Relaxed structures from a DFT study of SiH3(NMe2) adsorbed on amorphous Si2N2O with 1.7 NH2, 3.4 OH and 3.4 NH per nm²

They can include metastable forms and reference structures, such as a clean host or a free molecule. Learned potentials proposed many of the starting structures, and made any amorphous part.

A slab (C2H33N39O18Si36), relaxed in r2SCAN+rVV10 with the first 43 atoms held:
128
Lattice="10.922 0 0 0.0679 10.7905 0 0 0 33" pbc="T T F"
H 0.708 9.594 5
H 10.115 7.177 5.79
N 0.896 10.101 5.853
H 7.609 5.787 5.981
H 4.85 7.588 6.139
H 3.106 3.447 6.18
H 0.412 4.178 6.151
H 6.426 8.573 6.28
H 3.903 5.499 6.486
H 7.761 3.693 6.649
O 9.733 1.228 6.785
H 4.053 0.94 6.923
N 7.094 8.241 6.956
Si 10.594 10.637 6.956
N 2.712 3.195 7.079
Si 4.576 6.609 7.206
Si 7.427 6.565 7.23
Si 10.137 7.73 7.165
N 9.49 9.339 7.226
N 7.232 0.273 7.261
Si 1.631 9.395 7.302
H 3.095 9.39 7.338
N 7.762 3.068 7.436
Si 1.142 3.917 7.402
H 6.286 0.528 7.525
Si 8.35 1.5 7.583
N 0.922 7.84 7.628
Si 3.59 1.934 7.909
Si 7.85 9.495 7.861
N 6.018 6.035 8.082
N 8.939 6.819 8.06
N 0.775 10.541 8.269
N 3.588 7.161 8.469
O 0.424 2.97 8.571
N 1.164 5.246 8.554
Si 1.85 6.815 8.665
O 4.874 2.335 8.835
O 2.588 1.441 9.069
Si 8.107 3.356 9.133
N 8.503 1.684 9.304
N 9.365 4.446 9.44
Si 9.002 6.091 9.548
Si 0.161 4.258 9.594
Si 1.457 0.441 9.607
N 7.653 9.658 9.616
Si 6.162 5.467 9.729
N 6.686 3.829 9.954
Si 3.834 7.181 10.187
Si 7.766 0.537 10.257
Si 5.568 2.564 10.29
O 10.337 6.607 10.289
N 2.102 7.258 10.346
O 2.45 10.037 10.268
N 7.522 6.312 10.388
O 4.797 5.896 10.501
N 0.43 1.042 10.882
N 6.267 1.108 10.971
O 4.387 8.386 11.132
Si 1.804 8.783 11.063
N 0.133 9.11 11.067
O 4.602 3.359 11.306
N 0.425 4.018 11.32
Si 7.958 9.216 11.332
Si 10.425 7.641 11.548
N 8.798 10.733 11.54
Si 10.466 10.615 11.679
Si 0.835 2.414 11.865
Si 8.004 6.42 12.028
N 8.828 7.918 11.974
N 2.453 2.222 12.324
N 6.64 9.342 12.442
Si 5.926 0.188 12.465
Si 3.677 3.369 12.602
Si 10.749 5.073 12.701
N 8.987 5.155 12.742
N 0.367 6.741 12.697
N 2.303 8.686 12.715
Si 3.979 8.984 12.653
N 4.312 10.69 12.766
O 3.172 4.817 13.101
O 10.898 2.146 13.258
N 6.885 6.458 13.297
O 10.734 10.47 13.305
Si 3.239 1.128 13.432
O 6.607 1.036 13.699
Si 6.435 8.096 13.72
Si 1.371 7.678 13.773
N 4.358 2.43 13.899
O 6.729 3.767 13.885
N 4.762 8.188 13.924
Si 7.722 5.053 13.972
Si 0.343 0.878 14.228
N 0.6 4.573 14.153
Si 6.012 2.387 14.386
H 4.228 7.446 14.371
N 2.013 0.694 14.535
H 0.335 3.673 14.52
Si 2.241 5.012 14.46
H 10.796 9.111 14.503
N 2.346 6.678 14.775
O 0.478 8.464 14.894
O 7.278 8.51 15.064
H 2.247 0.124 15.36
H 3.352 3.383 15.404
H 7.759 7.782 15.473
H 9.541 0.912 15.633
N 8.31 5.23 15.557
O 10.501 0.972 15.657
O 2.819 4.139 15.705
H 9.277 5.511 15.657
H 2.236 6.927 15.752
H 5.093 10.385 16.014
N 6.341 2.265 16.059
H 8.082 4.514 16.232
H 6.246 1.356 16.487
H 5.997 2.98 16.683
H 4.141 8.267 16.834
H 3.603 1.604 17.117
Si 4.373 9.7 17.114
H 1.852 1.578 17.327
N 2.83 10.471 17.265
C 2.784 1.094 17.631
H 1.699 8.724 17.552
H 0.771 10.22 17.559
C 1.711 9.764 17.878
H 5.214 9.824 18.345
H 2.913 1.24 18.713
H 1.754 9.79 18.977

A slab (C2H33N39O18Si36), relaxed in r2SCAN+rVV10 with the first 43 atoms held:
128
Lattice="10.922 0 0 0.0679 10.7905 0 0 0 33" pbc="T T F"
H 0.708 9.594 5
H 10.115 7.177 5.79
N 0.896 10.101 5.853
H 7.609 5.787 5.981
H 4.85 7.588 6.139
H 3.106 3.447 6.18
H 0.412 4.178 6.151
H 6.426 8.573 6.28
H 3.903 5.499 6.486
H 7.761 3.693 6.649
O 9.733 1.228 6.785
H 4.053 0.94 6.923
N 7.094 8.241 6.956
Si 10.594 10.637 6.956
N 2.712 3.195 7.079
Si 4.576 6.609 7.206
Si 7.427 6.565 7.23
Si 10.137 7.73 7.165
N 9.49 9.339 7.226
N 7.232 0.273 7.261
Si 1.631 9.395 7.302
H 3.095 9.39 7.338
N 7.762 3.068 7.436
Si 1.142 3.917 7.402
H 6.286 0.528 7.525
Si 8.35 1.5 7.583
N 0.922 7.84 7.628
Si 3.59 1.934 7.909
Si 7.85 9.495 7.861
N 6.018 6.035 8.082
N 8.939 6.819 8.06
N 0.775 10.541 8.269
N 3.588 7.161 8.469
O 0.424 2.97 8.571
N 1.164 5.246 8.554
Si 1.85 6.815 8.665
O 4.874 2.335 8.835
O 2.588 1.441 9.069
Si 8.107 3.356 9.133
N 8.503 1.684 9.304
N 9.365 4.446 9.44
Si 9.002 6.091 9.548
Si 0.161 4.258 9.594
Si 1.458 0.44 9.608
N 7.647 9.661 9.613
Si 6.162 5.465 9.727
N 6.686 3.828 9.954
Si 3.833 7.173 10.188
Si 7.761 0.54 10.258
Si 5.566 2.566 10.292
O 10.335 6.606 10.295
N 2.102 7.255 10.348
O 2.45 10.035 10.27
N 7.522 6.313 10.381
O 4.795 5.888 10.496
N 0.43 1.041 10.884
N 6.267 1.114 10.983
O 4.39 8.366 11.148
Si 1.804 8.78 11.065
N 0.133 9.108 11.062
O 4.586 3.362 11.292
N 0.417 4.021 11.323
Si 7.95 9.215 11.325
N 8.793 10.731 11.537
Si 10.42 7.644 11.552
Si 10.461 10.611 11.672
Si 0.825 2.419 11.867
Si 8.002 6.42 12.02
N 8.821 7.921 11.973
N 2.442 2.235 12.334
N 6.629 9.335 12.429
Si 5.922 0.183 12.47
Si 3.674 3.375 12.598
Si 10.739 5.08 12.712
N 0.358 6.75 12.709
N 2.306 8.681 12.718
Si 3.982 8.979 12.659
N 8.981 5.165 12.75
N 4.304 10.685 12.753
O 3.186 4.827 13.104
O 10.894 2.142 13.264
N 6.851 6.454 13.26
O 10.717 10.455 13.298
Si 3.239 1.128 13.413
O 6.578 1 13.738
Si 6.436 8.092 13.717
O 6.829 3.687 13.769
Si 1.373 7.676 13.778
N 4.364 2.424 13.877
Si 7.676 5.065 13.955
N 4.76 8.215 13.965
N 0.612 4.568 14.146
Si 0.32 0.862 14.219
Si 6.019 2.401 14.365
H 4.23 7.449 14.379
N 2.005 0.655 14.508
H 0.347 3.672 14.522
Si 2.247 5.011 14.459
H 10.761 9.063 14.555
N 2.351 6.679 14.782
O 0.523 8.487 14.918
O 7.313 8.419 15.048
H 2.247 10.639 15.098
H 3.393 3.411 15.438
H 9.519 0.851 15.609
O 10.476 0.947 15.645
N 8.038 5.28 15.605
O 2.819 4.146 15.71
H 4.696 0.122 15.823
H 8.351 6.217 15.831
H 2.18 6.907 15.756
H 6.768 8.759 15.804
N 6.304 2.469 16.049
H 8.635 4.599 16.055
H 6.503 3.395 16.408
H 5.691 1.979 16.681
H 3.42 9.077 16.695
Si 4.517 10.027 16.985
H 7.104 0.085 17.309
N 5.974 9.142 17.32
H 5.042 7.267 17.519
H 8.028 9.381 17.697
H 6.787 7.263 17.779
C 7.093 9.928 17.848
C 5.868 7.83 17.956
H 4.06 0.106 18.133
H 6.982 10.14 18.919
H 5.713 7.903 19.04

A slab (C2H33N39O18Si36), relaxed in r2SCAN+rVV10 with the first 43 atoms held:
128
Lattice="10.922 0 0 0.0679 10.7905 0 0 0 33" pbc="T T F"
H 0.708 9.594 5
H 10.115 7.177 5.79
N 0.896 10.101 5.853
H 7.609 5.787 5.981
H 4.85 7.588 6.139
H 3.106 3.447 6.18
H 0.412 4.178 6.151
H 6.426 8.573 6.28
H 3.903 5.499 6.486
H 7.761 3.693 6.649
O 9.733 1.228 6.785
H 4.053 0.94 6.923
N 7.094 8.241 6.956
Si 10.594 10.637 6.956
N 2.712 3.195 7.079
Si 4.576 6.609 7.206
Si 7.427 6.565 7.23
Si 10.137 7.73 7.165
N 9.49 9.339 7.226
N 7.232 0.273 7.261
Si 1.631 9.395 7.302
H 3.095 9.39 7.338
N 7.762 3.068 7.436
Si 1.142 3.917 7.402
H 6.286 0.528 7.525
Si 8.35 1.5 7.583
N 0.922 7.84 7.628
Si 3.59 1.934 7.909
Si 7.85 9.495 7.861
N 6.018 6.035 8.082
N 8.939 6.819 8.06
N 0.775 10.541 8.269
N 3.588 7.161 8.469
O 0.424 2.97 8.571
N 1.164 5.246 8.554
Si 1.85 6.815 8.665
O 4.874 2.335 8.835
O 2.588 1.441 9.069
Si 8.107 3.356 9.133
N 8.503 1.684 9.304
N 9.365 4.446 9.44
Si 9.002 6.091 9.548
Si 0.161 4.258 9.594
Si 1.457 0.441 9.607
N 7.653 9.658 9.616
Si 6.162 5.467 9.729
N 6.686 3.829 9.954
Si 3.834 7.181 10.187
Si 7.766 0.537 10.256
Si 5.568 2.564 10.291
O 10.337 6.606 10.289
N 2.102 7.257 10.346
O 2.45 10.037 10.269
N 7.522 6.311 10.388
O 4.797 5.895 10.5
N 0.43 1.041 10.882
N 6.267 1.107 10.971
O 4.387 8.386 11.132
Si 1.804 8.783 11.063
N 0.133 9.109 11.066
O 4.602 3.359 11.306
N 0.425 4.017 11.321
Si 7.958 9.215 11.332
Si 10.425 7.641 11.548
N 8.798 10.733 11.539
Si 10.466 10.614 11.678
Si 0.834 2.414 11.866
Si 8.003 6.419 12.028
N 8.828 7.918 11.974
N 2.453 2.221 12.325
N 6.64 9.342 12.442
Si 5.926 0.188 12.465
Si 3.677 3.368 12.603
Si 10.749 5.073 12.701
N 8.986 5.154 12.743
N 0.367 6.74 12.697
N 2.303 8.685 12.715
Si 3.979 8.984 12.652
N 4.313 10.689 12.765
O 3.171 4.816 13.102
O 10.899 2.144 13.26
N 6.885 6.457 13.297
O 10.732 10.468 13.305
Si 3.24 1.127 13.432
O 6.607 1.036 13.699
Si 6.436 8.096 13.719
Si 1.371 7.676 13.773
N 4.358 2.429 13.9
O 6.728 3.766 13.888
N 4.762 8.188 13.923
Si 7.722 5.053 13.972
Si 0.343 0.875 14.229
N 0.6 4.573 14.153
Si 6.011 2.386 14.388
H 4.228 7.446 14.371
N 2.014 0.69 14.534
H 0.334 3.673 14.521
Si 2.24 5.011 14.46
H 10.793 9.107 14.503
N 2.346 6.678 14.775
O 0.477 8.463 14.894
O 7.278 8.508 15.064
H 2.246 0.107 15.351
H 3.35 3.381 15.405
H 7.758 7.779 15.473
H 9.542 0.901 15.634
N 8.31 5.232 15.557
O 10.502 0.965 15.659
O 2.817 4.138 15.706
H 9.278 5.513 15.656
H 2.237 6.927 15.751
H 5.091 10.381 15.997
N 6.337 2.261 16.061
H 8.083 4.519 16.235
H 6.241 1.351 16.487
H 5.989 2.974 16.686
H 4.178 8.246 16.828
H 3.573 1.576 17.109
Si 4.386 9.685 17.1
H 1.825 1.523 17.332
N 2.831 10.431 17.256
C 2.766 1.053 17.628
H 1.737 8.662 17.557
H 0.778 10.14 17.553
C 1.728 9.705 17.874
H 5.229 9.826 18.329
H 2.902 1.196 18.709
H 1.772 9.739 18.973

A slab (C2H33N39O18Si36), relaxed in r2SCAN+rVV10 with the first 43 atoms held:
128
Lattice="10.922 0 0 0.0679 10.7905 0 0 0 33" pbc="T T F"
H 0.708 9.594 5
H 10.115 7.177 5.79
N 0.896 10.101 5.853
H 7.609 5.787 5.981
H 4.85 7.588 6.139
H 3.106 3.447 6.18
H 0.412 4.178 6.151
H 6.426 8.573 6.28
H 3.903 5.499 6.486
H 7.761 3.693 6.649
O 9.733 1.228 6.785
H 4.053 0.94 6.923
N 7.094 8.241 6.956
Si 10.594 10.637 6.956
N 2.712 3.195 7.079
Si 4.576 6.609 7.206
Si 7.427 6.565 7.23
Si 10.137 7.73 7.165
N 9.49 9.339 7.226
N 7.232 0.273 7.261
Si 1.631 9.395 7.302
H 3.095 9.39 7.338
N 7.762 3.068 7.436
Si 1.142 3.917 7.402
H 6.286 0.528 7.525
Si 8.35 1.5 7.583
N 0.922 7.84 7.628
Si 3.59 1.934 7.909
Si 7.85 9.495 7.861
N 6.018 6.035 8.082
N 8.939 6.819 8.06
N 0.775 10.541 8.269
N 3.588 7.161 8.469
O 0.424 2.97 8.571
N 1.164 5.246 8.554
Si 1.85 6.815 8.665
O 4.874 2.335 8.835
O 2.588 1.441 9.069
Si 8.107 3.356 9.133
N 8.503 1.684 9.304
N 9.365 4.446 9.44
Si 9.002 6.091 9.548
Si 0.161 4.258 9.594
Si 1.458 0.44 9.608
N 7.649 9.66 9.612
Si 6.163 5.466 9.729
N 6.686 3.828 9.954
Si 3.833 7.174 10.188
Si 7.763 0.539 10.256
Si 5.566 2.566 10.291
O 10.336 6.606 10.291
N 2.102 7.254 10.347
O 2.451 10.035 10.269
N 7.523 6.312 10.385
O 4.796 5.889 10.498
N 0.433 1.041 10.886
N 6.265 1.11 10.975
O 4.387 8.37 11.144
Si 1.804 8.78 11.063
N 0.134 9.108 11.062
O 4.591 3.36 11.297
N 0.417 4.02 11.324
Si 7.954 9.213 11.323
Si 10.423 7.643 11.549
N 8.796 10.731 11.534
Si 10.464 10.611 11.673
Si 0.829 2.419 11.87
Si 8.004 6.421 12.026
N 8.826 7.921 11.972
N 2.447 2.235 12.339
N 6.631 9.335 12.423
Si 5.923 0.181 12.462
Si 3.682 3.373 12.605
Si 10.738 5.076 12.713
N 0.359 6.746 12.705
N 2.304 8.68 12.717
Si 3.979 8.979 12.657
N 8.978 5.163 12.756
N 4.307 10.684 12.759
O 3.19 4.825 13.109
O 10.896 2.141 13.264
N 6.865 6.468 13.277
O 10.72 10.456 13.299
Si 3.243 1.128 13.421
O 6.591 1.006 13.716
Si 6.436 8.107 13.718
O 6.789 3.717 13.794
Si 1.371 7.673 13.775
N 4.369 2.422 13.886
Si 7.679 5.07 13.969
N 4.755 8.204 13.955
N 0.614 4.564 14.146
Si 0.322 0.863 14.222
H 4.23 7.423 14.345
Si 6.029 2.391 14.365
N 2.006 0.658 14.513
H 0.335 3.679 14.538
Si 2.247 5.008 14.461
H 10.758 9.061 14.549
N 2.348 6.677 14.784
O 0.514 8.478 14.914
O 7.282 8.491 15.055
H 2.252 10.654 15.12
H 3.377 3.4 15.45
H 9.522 0.854 15.619
O 10.48 0.949 15.648
N 8.068 5.249 15.613
O 2.824 4.153 15.717
H 2.151 6.901 15.754
H 6.68 8.636 15.827
H 8.57 6.095 15.853
N 6.367 2.383 16.038
H 4.822 10.778 16.005
H 8.47 4.455 16.092
H 6.338 3.275 16.512
H 3.17 9.068 16.492
H 5.964 1.664 16.619
H 4.533 6.925 16.724
Si 4.372 9.768 16.997
H 6.206 6.599 17.182
N 5.647 8.623 17.282
C 5.325 7.203 17.421
H 7.616 8.46 17.998
H 6.963 10.098 18.009
C 6.713 9.049 18.186
H 4.028 10.504 18.247
H 4.994 6.951 18.437
H 6.436 8.933 19.242
